Relaxed structures: P-3m1 Ni2In3(01-11) on F-43m BeSe(110)

4 cells of Ni2In3(01-11) on 6 of BeSe(110), with [2-1-10] along [1-1-1]; the film is strained by +2.0% and −2.7% in the plane and +0.6% along its normal. The learned potential PET-MAD placed the film on the substrate, for up to three pairs of terminations. DFT then relaxed up to 6 Å on each side of the interface, with the rest of the substrate held and the rest of the film rigid, and the same atoms of each slab alone.

The interface (60 Be, 48 In, 32 Ni and 60 Se atoms), relaxed in r2SCAN+rVV10:
200
Lattice="7.291 5.1555 0 -7.291 10.311 0 0 0 43.2" pbc="T T F"
Se 0.002 1.208 6.853
Se -3.643 6.363 6.853
Se 0.002 6.363 6.853
Se 3.648 6.363 6.853
Se -3.643 11.519 6.853
Se 0.002 11.519 6.853
Be 1.825 2.209 7.401
Be -1.821 7.365 7.401
Be 1.825 7.365 7.401
Be 5.47 7.365 7.401
Be -1.821 12.52 7.401
Be 1.825 12.52 7.401
Be 0.003 0.011 8.731
Be -3.643 5.167 8.731
Be 0.003 5.167 8.731
Be 3.648 5.167 8.731
Be -3.643 10.322 8.731
Be 0.003 10.322 8.731
Se -1.821 3.871 8.793
Se 1.824 3.871 8.793
Se 5.47 3.871 8.793
Se -5.467 9.027 8.793
Se -1.821 9.027 8.793
Se 1.824 9.027 8.793
Se 0.001 1.28 10.6
Be 1.824 2.573 10.622
Se -3.645 6.436 10.6
Se 0.001 6.436 10.6
Se 3.646 6.436 10.6
Be -1.821 7.729 10.622
Be 1.824 7.729 10.622
Be 5.47 7.729 10.622
Se -3.645 11.591 10.6
Se 0.001 11.591 10.6
Be -1.821 12.884 10.622
Be 1.824 12.884 10.622
Be 0 0 12.421
Se -1.823 3.867 12.421
Se 1.823 3.867 12.421
Se 5.468 3.867 12.421
Be -3.646 5.155 12.421
Be 0 5.155 12.421
Be 3.646 5.155 12.421
Se -5.468 9.022 12.421
Se -1.823 9.022 12.421
Se 1.823 9.022 12.421
Be -3.646 10.311 12.421
Be 0 10.311 12.421
Se 0 1.289 14.244
Be -1.823 2.578 14.244
Be 1.823 2.578 14.244
Se -3.646 6.444 14.244
Se 0 6.444 14.244
Se 3.646 6.444 14.244
Be -5.468 7.733 14.244
Be -1.823 7.733 14.244
Be 1.823 7.733 14.244
Se -3.646 11.6 14.244
Se 0 11.6 14.244
Be -1.823 12.889 14.244
Be 0 0 16.067
Se -1.823 3.867 16.067
Se 1.823 3.867 16.067
Se 5.468 3.867 16.067
Be -3.646 5.155 16.067
Be 0 5.155 16.067
Be 3.646 5.155 16.067
Se -5.468 9.022 16.067
Se -1.823 9.022 16.067
Se 1.823 9.022 16.067
Be -3.646 10.311 16.067
Be 0 10.311 16.067
Se 0 1.289 17.89
Be -1.823 2.578 17.89
Be 1.823 2.578 17.89
Se -3.646 6.444 17.89
Se 0 6.444 17.89
Se 3.646 6.444 17.89
Be -5.468 7.733 17.89
Be -1.823 7.733 17.89
Be 1.823 7.733 17.89
Se -3.646 11.6 17.89
Se 0 11.6 17.89
Be -1.823 12.889 17.89
Be 0.006 0.004 19.719
Se -1.836 3.877 19.696
Se 1.811 3.878 19.703
Be -0.012 5.152 19.686
Be 3.653 5.154 19.709
Se -5.46 9.03 19.692
Se -1.817 9.01 19.698
Se 1.836 9.005 19.731
Be -3.639 10.3 19.676
Be 0.023 10.296 19.719
Se -1.808 14.181 19.701
Be -3.658 5.176 19.77
Be 1.785 2.563 21.497
Se 3.665 6.421 21.536
Se 0.007 6.455 21.523
Be -1.876 7.683 21.508
Be 5.46 7.74 21.508
Be -5.45 7.759 21.518
Se 0.058 11.601 21.536
Se -3.655 11.679 21.455
Be -1.752 12.854 21.481
Se -0.031 1.291 21.561
Be 1.846 7.705 21.57
Se -3.667 6.426 21.662
Be 0.041 4.841 22.937
Be -3.721 10.176 22.962
Se -1.834 9.171 23.149
Be 3.776 4.994 23.204
Se -1.825 3.877 23.314
Se -5.509 9.06 23.327
Be 0.107 10.258 23.337
Se 1.854 3.738 23.411
Be 7.203 5.108 23.352
Se 1.817 8.897 23.428
Se -1.779 14.034 23.377
Be 3.572 10.411 23.748
In 1.171 11.798 25.241
In -0.746 2.54 25.416
Ni 5.695 5.146 25.406
In 3.001 5.608 25.468
Ni 0.297 9.168 25.583
Ni 1.926 2.693 25.667
In -2.605 8.927 25.684
Ni -3.466 6.396 25.794
In -0.854 6.699 26.136
In -6.311 10.536 26.089
In -2.808 13.211 26.182
In 2.801 9.337 26.309
Ni -3.826 10.887 26.841
Ni -1.936 4.44 26.934
Ni -0.199 13.449 26.907
Ni 1.627 7.077 26.953
In -1.046 10.949 27.113
In 0.781 4.476 27.189
In -4.838 8.183 27.3
In 4.496 7.102 27.367
In 2.251 2.261 28.337
In 5.913 4.83 28.338
In 0.417 8.756 28.357
In -3.135 6.129 28.472
Ni -0.423 6.134 28.803
Ni -5.927 10.003 28.76
Ni -2.265 12.547 28.785
Ni 3.193 8.717 28.868
In -3.351 10.229 29.329
In -1.493 3.806 29.403
In 2.123 6.376 29.387
In 0.266 12.827 29.4
Ni 1.081 4.016 29.938
Ni -4.423 7.885 29.949
Ni -0.776 10.458 29.921
Ni 4.714 6.559 29.958
In 0.161 1.41 30.298
In 3.793 3.978 30.293
In -1.65 7.88 30.311
In 1.954 10.446 30.317
In -0.125 5.683 31.496
In 3.52 8.261 31.496
In -5.594 9.549 31.496
In -1.948 12.127 31.496
Ni -1.034 3.103 31.838
Ni 2.611 5.68 31.838
Ni -2.857 9.547 31.838
Ni 0.788 12.125 31.838
In 1.537 3.332 32.45
In 5.183 5.91 32.45
In -3.931 7.199 32.45
In -0.286 9.777 32.45
Ni 0.479 0.965 33
Ni 4.125 3.543 33
Ni -1.344 7.409 33
Ni 2.302 9.987 33
In -2.269 4.847 33.357
In 1.377 7.424 33.357
In -4.091 11.291 33.357
In -0.446 13.869 33.357
In -0.703 2.634 34.551
In 2.942 5.211 34.551
In -2.526 9.078 34.551
In 1.119 11.656 34.551
Ni 2.032 2.635 34.958
Ni 5.678 5.213 34.958
Ni -3.436 6.502 34.958
Ni 0.209 9.079 34.958
In -0.934 6.831 35.722
In 2.711 9.409 35.722
In -6.403 10.697 35.722
In -2.757 13.275 35.722
Ni -1.963 4.423 35.901
Ni 1.682 7 35.901
Ni -3.786 10.867 35.901
Ni -0.14 13.445 35.901
In 0.726 4.48 36.38
In 4.372 7.058 36.38
In -4.742 8.347 36.38
In -1.096 10.924 36.38

The strained slab of P-3m1 Ni2In3(01-11) alone (48 In and 32 Ni atoms), relaxed in r2SCAN+rVV10:
80
Lattice="7.291 5.1555 0 -7.291 10.311 0 0 0 24" pbc="T T F"
In -0.661 2.595 6.553
In 2.984 5.173 6.553
In -2.484 9.04 6.553
In 1.161 11.617 6.553
Ni 2.045 2.637 7.006
Ni 5.69 5.215 7.006
Ni -3.424 6.504 7.006
Ni 0.222 9.082 7.006
In -0.825 6.695 7.195
In 2.821 9.273 7.195
In -6.293 10.562 7.195
In -2.648 13.139 7.195
Ni -1.969 4.446 7.942
Ni 1.677 7.023 7.942
Ni -3.791 10.89 7.942
Ni -0.146 13.468 7.942
In 0.761 4.45 8.337
In 4.407 7.028 8.337
In -4.707 8.316 8.337
In -1.062 10.894 8.337
In 2.329 2.232 9.54
In 5.974 4.81 9.54
In -3.139 6.099 9.54
In 0.506 8.677 9.54
Ni -0.409 6.105 9.905
Ni 3.236 8.683 9.905
Ni -5.878 9.972 9.905
Ni -2.232 12.55 9.905
In -1.475 3.746 10.437
In 2.17 6.323 10.437
In -3.298 10.19 10.437
In 0.348 12.768 10.437
Ni 1.091 3.984 11.068
Ni 4.736 6.561 11.068
Ni -4.378 7.85 11.068
Ni -0.732 10.428 11.068
In 0.186 1.396 11.417
In 3.832 3.973 11.417
In -1.636 7.84 11.417
In 2.009 10.418 11.417
In -0.096 5.662 12.595
In 3.549 8.239 12.595
In -5.564 9.528 12.595
In -1.919 12.106 12.595
Ni -1.005 3.081 12.937
Ni 2.64 5.659 12.937
Ni -2.828 9.526 12.937
Ni 0.818 12.103 12.937
In 1.566 3.311 13.55
In 5.212 5.889 13.55
In -3.902 7.178 13.55
In -0.257 9.755 13.55
Ni 0.508 0.944 14.099
Ni 4.154 3.522 14.099
Ni -1.314 7.388 14.099
Ni 2.331 9.966 14.099
In -2.239 4.825 14.456
In 1.406 7.403 14.456
In -4.062 11.27 14.456
In -0.417 13.848 14.456
In -0.674 2.612 15.65
In 2.971 5.19 15.65
In -2.497 9.057 15.65
In 1.149 11.634 15.65
Ni 2.061 2.614 16.057
Ni 5.707 5.192 16.057
Ni -3.407 6.481 16.057
Ni 0.239 9.058 16.057
In -0.905 6.81 16.822
In 2.74 9.387 16.822
In -6.373 10.676 16.822
In -2.728 13.254 16.822
Ni -1.934 4.401 17
Ni 1.712 6.979 17
Ni -3.757 10.846 17
Ni -0.111 13.424 17
In 0.756 4.459 17.479
In 4.401 7.037 17.479
In -4.713 8.325 17.479
In -1.067 10.903 17.479
